Relaxed structures: V6IrGe

In V6IrGe, one Ge atom in 4 was replaced by Al or Zn. All runs used one cell of 32 atoms, in which the atoms and the lattice relaxed.

V6IrGe (Pm-3), relaxed in BEEF-vdW (VASP):
{"group": "Pm-3", "cell": {"a": 4.776}, "sites": [["Ge", "1b", 0.5, 0.5, 0.5], ["Ir", "1a", 0, 0, 0], ["V", "6f", 0, 0.5, 0.2485]]}

V6IrGe (Pm-3), relaxed in HSE06 (our DFT code):
{"group": "Pm-3", "cell": {"a": 4.724}, "sites": [["Ge", "1b", 0.5, 0.5, 0.5], ["Ir", "1a", 0, 0, 0], ["V", "6f", 0, 0.5, 0.2463]]}

Al substituting for Ge in V6IrGe (Pm-3), 1 in 4, relaxed in r2SCAN (our DFT code):
{"group": "Im-3", "cell": {"a": 9.502}, "sites": [["Al", "2a", 0, 0, 0], ["Ge", "6b", 0, 0, 0.5], ["Ir", "8c", 0.25, 0.25, 0.25], ["V", "24g", 0, 0.1265, 0.2511], ["V", "24g", 0, 0.3737, 0.2495]]}

Al substituting for Ge in V6IrGe (Pm-3), 1 in 4, relaxed in PBEsol (our DFT code):
{"group": "Im-3", "cell": {"a": 9.445}, "sites": [["Al", "2a", 0, 0, 0], ["Ge", "6b", 0, 0, 0.5], ["Ir", "8c", 0.25, 0.25, 0.25], ["V", "24g", 0, 0.1262, 0.2513], ["V", "24g", 0, 0.374, 0.2495]]}

Al substituting for Ge in V6IrGe (Pm-3), 1 in 4, relaxed in BEEF-vdW (VASP):
{"group": "Im-3", "cell": {"a": 9.558}, "sites": [["Al", "2a", 0, 0, 0], ["Ge", "6b", 0, 0, 0.5], ["Ir", "8c", 0.25, 0.25, 0.25], ["V", "24g", 0, 0.1259, 0.251], ["V", "24g", 0, 0.3742, 0.2495]]}

Al substituting for Ge in V6IrGe (Pm-3), 1 in 4, relaxed in HSE06 (our DFT code):
{"group": "Im-3", "cell": {"a": 9.454}, "sites": [["Al", "2a", 0, 0, 0], ["Ge", "6b", 0, 0, 0.5], ["Ir", "8c", 0.25, 0.25, 0.25], ["V", "24g", 0, 0.1269, 0.2513], ["V", "24g", 0, 0.3733, 0.2496]]}

Zn substituting for Ge in V6IrGe (Pm-3), 1 in 4, relaxed in r2SCAN (our DFT code):
{"group": "Im-3", "cell": {"a": 9.493}, "sites": [["Ge", "6b", 0, 0, 0.5], ["Ir", "8c", 0.25, 0.25, 0.25], ["V", "24g", 0, 0.1257, 0.2518], ["V", "24g", 0, 0.3729, 0.2497], ["Zn", "2a", 0, 0, 0]]}

Zn substituting for Ge in V6IrGe (Pm-3), 1 in 4, relaxed in PBEsol (our DFT code):
{"group": "Im-3", "cell": {"a": 9.436}, "sites": [["Ge", "6b", 0, 0, 0.5], ["Ir", "8c", 0.25, 0.25, 0.25], ["V", "24g", 0, 0.1256, 0.2517], ["V", "24g", 0, 0.373, 0.2497], ["Zn", "2a", 0, 0, 0]]}

Zn substituting for Ge in V6IrGe (Pm-3), 1 in 4, relaxed in BEEF-vdW (VASP):
{"group": "Im-3", "cell": {"a": 9.554}, "sites": [["Ge", "6b", 0, 0, 0.5], ["Ir", "8c", 0.25, 0.25, 0.25], ["V", "24g", 0, 0.1255, 0.2523], ["V", "24g", 0, 0.3734, 0.2495], ["Zn", "2a", 0, 0, 0]]}

Zn substituting for Ge in V6IrGe (Pm-3), 1 in 4, relaxed in HSE06 (our DFT code):
{"group": "Im-3", "cell": {"a": 9.447}, "sites": [["Ge", "6b", 0, 0, 0.5], ["Ir", "8c", 0.25, 0.25, 0.25], ["V", "24g", 0, 0.1262, 0.2525], ["V", "24g", 0, 0.3727, 0.2496], ["Zn", "2a", 0, 0, 0]]}
